Relaxed structures: Y3Au on amorphous ZrO2

The learned potential PET-MAD made the oxide and the electrode by melting and quenching. DFT then relaxed the atoms toward forces of 0.1 eV/Å.

A periodic stack of oxide and electrode (Au11O84Y31Zr42), relaxed in r2SCAN:
168
Lattice="10.5 0 0 0 10.5 0 0 0 25.9109" pbc="T T T"
O 7.712 6.957 -0.002
Zr 7.809 1.96 0.235
Zr 3.39 10.383 0.365
O 10.179 5.207 0.471
O 7.33 3.951 0.672
Zr 6.474 8.745 0.667
O 1.899 3.401 0.844
O 4.535 4.494 0.884
O 9.821 2.625 0.972
Zr 9.607 6.951 0.994
O 7.059 0.167 1.095
O 1.441 0.53 1.185
O 4.038 1.632 1.213
O 5.386 6.958 1.157
O 2.343 8.683 1.442
O 9.857 9.565 1.504
O 4.761 9.537 1.837
Zr 3.834 7.581 2.223
O 7.972 1.963 2.434
Zr 0.961 2.32 2.362
O 7.646 8.487 2.381
Zr 8.565 3.931 2.507
O 8.379 5.957 2.491
O 0.151 7.362 2.726
Zr 3.908 4.12 2.77
Zr 8.306 10.465 2.803
O 2.714 5.904 2.887
Zr 0.982 9.459 2.857
Zr 4.89 0.722 3.193
O 5.372 2.754 3.313
O 10.366 3.747 3.415
O 0.108 0.788 3.513
O 2.567 2.811 3.599
O 2.928 0.074 3.766
Zr 8.621 7.359 3.971
O 4.437 8.04 4.018
O 6.687 0.12 4.088
O 5.032 5.134 4.085
O 9.399 9.269 4.268
O 7.912 3.935 4.549
Zr 1.423 6.346 4.461
O 1.598 8.374 4.507
O 9.926 6.183 5.037
Zr 5.94 3.424 5.211
O 7.218 7.209 5.292
Zr 3.031 1.601 5.439
Zr 5.298 6.77 5.436
Zr 3.268 9.138 5.536
Zr 9.811 4.123 5.611
Zr 10.094 0.165 5.701
O 1.325 4.61 5.674
O 3.105 6.639 5.822
O 9.792 2.122 6.02
O 1.683 0.161 6.121
Zr 6.087 0.156 6.105
O 4.063 3.13 6.324
O 5.163 8.671 6.48
O 5.733 5.083 6.572
O 8.265 10.337 6.658
O 6.579 2.136 6.772
Y 2.968 4.855 7.13
O 9.007 4.367 7.498
Y 8.522 1.993 7.917
Y 7.049 5.273 8.237
Y 8.937 9.066 8.311
Y 1.657 10.478 8.356
Y 4.778 2.178 8.506
Y 4.992 8.79 8.677
Au 1.803 2.703 9.29
Y 10.216 4.754 9.576
Au 4.507 4.963 9.708
Y 2.338 7.16 9.978
Au 7.433 7.504 10.063
Y 7.146 3.318 11.095
Y 10.474 1.295 11.241
Y 6.9 10.14 11.338
Y 9.986 7.947 11.595
Y 2.977 3.728 11.849
Y 5.2 6.854 11.785
Y 3.305 10.058 11.811
Au 8.001 5.848 12.288
Au 5.185 1.891 12.655
Au 1.968 6.742 12.847
Y 10.332 4.72 13.614
Au 5.503 9.848 14.01
Y 8.355 0.934 14.198
Y 6.441 4.354 14.251
Y 0.924 9.136 14.437
Y 7.66 7.841 14.564
Y 2.986 1.419 14.808
Au 2.644 4.406 14.872
Y 4.13 7.458 14.88
Au 5.744 1.83 15.619
Au 10.44 0.483 16.363
Y 1.495 6.437 16.596
Y 0.703 3.147 17.012
Au 6.193 6.909 17.02
Y 4.699 4.234 17.081
Y 8.573 5.469 17.235
Y 5.698 9.776 17.242
Y 8.004 2.064 17.384
Y 9.076 8.972 17.995
Y 1.946 9.827 18.34
O 1.836 6.478 18.75
O 1.26 3.225 19.14
O 4.283 3.751 19.116
O 9.145 6.413 19.181
O 0.252 9.141 19.414
O 5.674 9.755 19.445
O 2.918 0.941 19.503
O 7.894 2.336 19.573
Zr 0.337 5.24 19.562
O 3.184 8.742 19.944
Zr 6.208 3.542 20.067
Zr 3.32 6.755 20.132
O 8.179 8.891 20.143
Zr 7.304 0.399 20.159
Zr 10.055 2.239 20.175
Zr 7.376 6.949 20.274
Zr 2.908 2.925 20.409
O 5.287 6.351 20.354
O 5.559 1.629 20.457
Zr 4.217 10.425 20.659
O 2.195 4.895 20.915
O 9.761 4.072 20.998
O 7.181 5.014 21.226
O 9.105 0.739 21.303
Zr 10.052 8.748 21.281
O 1.166 2.157 21.6
O 4.789 3.874 21.713
O 1.089 7.284 21.709
O 8.994 6.977 21.92
O 3.608 1.589 21.974
O 6.533 7.584 22.226
O 7.278 2.601 22.268
O 3.57 6.697 22.257
O 1.071 9.865 22.276
O 6.282 0.04 22.376
Zr 5.466 5.725 22.522
O 3.802 9.506 22.535
Zr 8.571 4.243 22.697
Zr 1.657 5.387 22.907
Zr 5.358 2.232 22.983
O 9.003 9.347 22.972
Zr 1.94 1.027 23.131
Zr 2.225 8.301 23.113
Zr 8.116 0.726 23.274
Zr 5.501 8.829 23.467
O 10.312 4.955 23.605
O 7.382 5.489 23.802
Zr 8.425 7.555 23.849
O 2.158 3.801 24.135
O 8.923 2.884 24.274
O 5.11 3.957 24.29
O 1.932 6.745 24.28
O 5.246 6.776 24.317
O 3.674 1.387 24.506
O 0.735 1.541 24.623
O 6.568 1.545 24.561
O 7.161 9.047 24.606
O 1.996 9.74 24.689
O 8.923 0.475 25.142
O 9.995 8.093 25.148
Zr 0.223 3.581 25.209
O 4.71 9.215 25.284
Zr 3.562 3.135 25.579
Zr 0.148 10.143 25.618
Zr 6.134 5.468 25.701

A periodic stack of oxide and electrode (Au11O84Y31Zr42), relaxed in r2SCAN:
168
Lattice="10.5 0 0 0 10.5 0 0 0 24.9117" pbc="T T T"
Zr 6.582 6.227 0.008
Zr 8.216 9.371 0.021
Zr 7.951 2.56 0.112
Zr 1.751 5.614 0.052
Zr 3.831 8.482 0.139
O 4.729 10.258 0.052
O 0.597 1.032 0.231
Zr 2.179 2.36 0.474
O 6.11 1.76 0.731
O 8.547 0.708 0.838
O 4.912 6.771 0.877
O 6.647 4.351 1.018
O 0.135 6.248 1.152
O 2.488 7.202 1.291
O 6.69 9.049 1.343
O 7.979 6.724 1.402
O 2.441 4.241 1.489
Zr 4.999 3.424 1.711
O 9.404 9.052 1.852
O 3.783 1.574 1.993
O 8.896 2.875 1.992
Zr 9.085 5.046 1.98
Zr 5.585 0.212 2.08
Zr 10.171 0.602 2.11
Zr 0.662 7.753 2.442
O 4.034 9.282 2.397
O 1.271 9.748 2.396
O 1.324 1.963 2.54
Zr 4.056 7.249 2.978
Zr 7.74 8.144 3.003
O 6.088 2.354 3.187
O 0.206 4.55 3.215
Zr 2.713 0.39 3.383
Zr 2.011 3.764 3.507
O 4.154 4.18 3.492
O 6.054 6.96 3.473
O 9.538 7.009 3.532
O 6.861 10.09 3.574
O 8.103 4.648 3.778
O 2.077 7.124 3.816
O 9.383 0.961 3.93
Zr 8.102 2.597 3.921
O 4.498 0.511 4.698
O 2.764 2.348 4.806
O 1.405 0.099 4.964
Zr 4.884 2.72 5.002
O 7.609 8.211 5.125
Y 9.915 5.356 5.17
O 1.73 4.754 5.401
Zr 6.271 6.455 5.515
O 6.778 1.817 5.583
O 9.351 3.033 5.578
Zr 6.462 10.101 5.609
Zr 2.777 6.599 5.727
O 5.933 4.309 5.864
Zr 10.259 0.704 5.976
O 0.256 7.185 6.234
Zr 3.018 10.275 6.268
Zr 9.161 8.469 6.474
O 8.12 5.684 6.595
O 4.566 6.312 6.748
O 2.796 8.337 6.821
O 8.194 10.37 6.807
O 4.182 2.701 7.045
Y 1.956 3.146 6.99
Y 7.718 3.391 6.973
O 5.041 10.272 7.172
Y 4.797 8.179 8.021
Y 4.817 4.631 8.073
Y 1.137 7.788 8.176
Y 4.668 1.282 8.732
Y 8.027 6.455 8.761
Y 1.162 0.47 9.075
Y 8.305 10.477 9.084
Au 7.097 2.886 9.731
Y 9.964 3.202 10.025
Y 2.226 5.292 10.157
Au 6.392 8.663 10.419
Au 4.739 3.888 10.996
Y 3.359 9.296 11.046
Y 10.278 7.541 11.214
Y 2.575 2.133 11.476
Y 6.066 1.015 11.9
Au 0.651 10.272 11.93
Y 4.969 6.598 12.023
Y 7.844 4.703 12.151
Y 7.799 8.729 12.951
Y 1.256 4.495 13.301
Y 9.375 1.57 13.457
Au 4.867 9.094 13.639
Y 2.002 7.918 13.731
Y 4.645 3.745 13.954
Y 2.81 0.594 14.45
Au 6.756 6.366 14.466
Au 10.091 9.525 14.85
Au 5.879 1.195 14.852
Y 9.57 6.498 14.91
Au 10.207 3.558 15.446
Y 7.34 3.725 15.781
Au 1.613 5.838 15.965
Y 4.421 6.66 16.117
Y 7.384 9.066 16.285
Au 4.293 9.566 16.472
Y 2.577 3.025 17.042
Y 1.403 8.715 16.971
Y 9.951 1.229 17.093
Zr 5.875 1.2 17.691
O 7.921 0.323 17.767
O 6.782 3.259 17.883
O 5.079 6.559 18.208
O 0.883 2.398 18.335
O 2.938 4.683 18.446
O 4.391 2.427 18.499
Zr 5.017 4.527 18.633
O 7.581 8.291 18.581
O 1.278 7.545 18.849
O 0.224 10.138 18.765
Zr 1.125 5.572 18.857
Zr 5.273 8.47 18.969
O 9.479 5.214 19.208
O 5.449 0.014 19.316
Zr 8.26 3.475 19.336
Zr 8.741 9.877 19.439
O 6.826 5.024 19.848
O 2.63 0.341 19.984
O 9.144 1.607 19.981
Zr 8.079 6.7 20.016
Zr 0.939 1.701 20.205
O 3.596 8.292 20.193
Zr 1.607 9.114 20.168
Zr 4.321 1.458 20.464
O 6.435 2.315 20.494
O 2.663 2.748 20.461
O 9.603 8.176 20.457
O 6.334 7.728 20.808
O 1.858 5.572 20.851
O 4.388 5.183 20.978
O 7.718 10.102 21.128
O 0.583 0.059 21.533
O 8.266 3.639 21.496
O 0.536 3.269 21.571
Zr 3.493 6.883 21.692
Zr 6.05 4.12 21.76
O 8.848 6.109 21.84
Zr 7.883 1.508 21.927
O 1.602 8.016 21.884
Zr 2.494 4.002 22.045
O 5 0.264 22.064
O 4.369 2.873 22.168
Zr 10.173 7.555 22.406
Zr 6.223 9.075 22.363
Zr 9.722 4.251 22.844
O 4.525 8.069 23.093
O 6.637 2.611 23.25
O 6.29 5.385 23.175
O 9.201 2.153 23.377
O 3.022 5.737 23.36
O 0.34 5.974 23.413
O 7.216 0.079 23.536
Zr 1.107 10.445 23.536
O 2.722 1.217 23.672
O 7.278 7.929 23.746
O 9.889 9.072 23.71
Zr 4.922 1.468 23.812
O 1.371 3.712 24.02
O 2.088 8.991 24.337
O 8.917 4.422 24.735
O 4.088 3.1 24.807

A periodic stack of oxide and electrode (Au11O84Y31Zr42), relaxed in r2SCAN:
168
Lattice="10.5 0 0 0 10.5 0 0 0 25.5248" pbc="T T T"
Zr 3.821 7.571 0.329
Zr 9.176 9.124 0.348
Zr 7.252 5.824 0.5
O 5.126 9.191 0.5
O 2.85 0.55 0.59
O 8.829 2.335 0.715
Zr 10.133 4.072 0.688
O 1.482 2.824 0.764
O 2.053 8.335 0.997
Zr 6.734 2.404 1.122
O 1.117 5.326 1.108
O 5.38 6.514 1.05
O 0.238 0.08 1.159
O 7.619 7.881 1.191
O 6.415 4.278 1.681
O 5.513 0.921 1.758
O 10.065 7.91 1.782
O 8.162 10.321 1.813
O 3.601 4.152 1.867
O 8.847 5.311 1.96
Zr 6.294 9.579 2.229
Zr 2.047 10.032 2.161
Zr 1.224 6.79 2.389
Zr 9.635 1.328 2.484
O 3.375 6.981 2.573
O 10.306 3.272 2.701
Zr 4.983 5.518 2.783
Zr 2.039 3.263 2.867
Zr 8.443 7.191 3.035
O 7.737 2.219 3.118
O 1.328 1.178 3.338
O 3.843 9.822 3.259
Zr 7.826 4.277 3.57
O 6.173 7.98 3.569
O 1.535 8.658 3.74
O 1.838 4.972 3.835
O 10.422 6.54 3.998
O 5.893 4.129 4.077
O 6.342 0.023 4.203
O 3.521 2.597 4.213
O 9.473 0.725 4.402
Zr 3.547 7.88 4.494
Zr 4.307 0.796 4.679
O 7.976 6.013 4.696
O 8.65 8.609 4.658
O 4.435 6.099 4.78
Zr 0.066 8.171 5.248
Zr 7.729 1.519 5.284
Zr 6.719 8.768 5.465
Zr 0.66 1.148 5.569
O 8.245 3.521 5.608
Zr 4.69 4.052 5.731
O 5.623 1.962 5.81
Zr 1.149 5.258 5.766
O 4.545 9.18 5.842
O 0.766 3.146 5.941
O 2.123 7.471 5.936
O 2.801 0.768 6.179
O 0.467 9.775 6.484
O 2.889 4.566 6.552
O 7.351 10.37 6.631
Zr 7.89 5.625 6.67
O 10.169 6.801 6.692
O 6.019 4.849 6.995
O 7.11 7.57 7.064
Y 2.563 9.312 7.423
Y 9.586 3.141 7.619
Y 5.62 0.939 7.823
Y 2.401 2.79 7.8
Y 9.234 10.377 7.96
Y 0.257 6.459 8.787
Y 5.476 4.351 9.091
Y 6.705 7.846 9.247
Au 7.58 1.951 9.464
Au 3.775 6.914 9.454
Au 8.084 5.391 9.59
Au 10.324 8.957 10.335
Y 0.679 1.321 10.575
Au 10.3 4.078 10.738
Y 4.477 1.447 11.007
Y 2.509 4.76 11.091
Y 2.613 8.826 11.175
Y 7.963 10.385 11.467
Y 7.507 3.532 11.895
Y 9.243 6.809 12.044
Y 5.378 6.478 12.277
Au 2.37 1.423 13.059
Y 0.114 3.212 13.676
Y 4.296 3.458 13.795
Y 0.272 9.998 13.999
Y 2.138 6.724 14.192
Y 7.21 8.465 14.271
Y 4.168 10.249 14.518
Y 7.631 1.438 14.723
Y 7.713 5.111 14.803
Au 4.738 7.316 15.259
Au 9.78 7.435 15.313
Au 5.323 2.156 16.314
Au 9.946 1.752 16.498
Y 2.209 2.114 16.456
Au 6.318 9.951 16.727
Y 4.242 4.924 16.909
Y 2.33 8.808 17.236
Y 0.524 5.763 17.359
Y 7.207 6.879 17.459
Y 9.118 9.603 17.492
Y 7.899 3.238 17.94
O 3.02 2.322 18.591
O 0.542 9.615 18.696
O 1.962 7.226 18.832
O 3.934 9.064 18.79
O 7.981 5.275 18.869
Zr 4.068 0.626 19.056
O 3.923 5.226 19.111
O 5.936 7.183 19.29
O 0.323 4.911 19.386
Zr 2.143 3.911 19.518
O 6.271 3.114 19.61
O 8.397 10.432 19.602
Zr 10.303 0.976 19.807
O 8.885 2.497 19.823
Zr 5.974 5.085 19.881
Zr 3.885 7.311 19.889
Zr 6.685 9.08 19.918
O 5.83 0.436 20.131
Zr 0.674 8.195 20.161
Zr 9.222 5.656 20.433
O 3.045 0.29 20.728
O 0.984 2.435 20.742
Zr 7.305 1.701 20.761
O 4.995 8.626 21.296
O 0.171 9.918 21.267
O 2.381 4.659 21.445
O 7.382 5.398 21.433
O 4.799 5.973 21.499
O 2.428 7.766 21.462
O 9.939 7.314 21.686
O 7.566 8.66 21.719
O 8.532 0.831 22.238
O 9.88 4.68 22.167
Zr 3.27 9.612 22.293
O 7.013 2.787 22.468
Zr 1.038 3.49 22.486
Zr 9.272 9.42 22.699
Zr 3.314 5.978 22.898
Zr 6.341 4.652 23.072
Zr 6.124 8.399 23.213
O 4.958 10.248 23.386
O 4.403 4.332 23.482
Zr 10.227 6.284 23.503
O 1.999 10.332 23.644
O 1.413 5.306 23.677
O 3.995 7.86 23.72
O 2.316 2.556 23.839
Zr 8.314 1.986 23.975
O 6.544 6.509 24.037
O 10.269 2.841 24.162
O 10.18 8.206 24.207
O 7.71 9.08 24.24
O 9.696 0.268 24.392
O 7.241 3.898 24.783
Zr 1.117 1.118 24.871
O 6.819 1.124 24.975
O 9.206 5.586 25.018
O 3.313 5.833 25.074
Zr 4.742 0.596 25.231
Zr 3.226 3.813 25.322
O 4.784 2.61 25.506
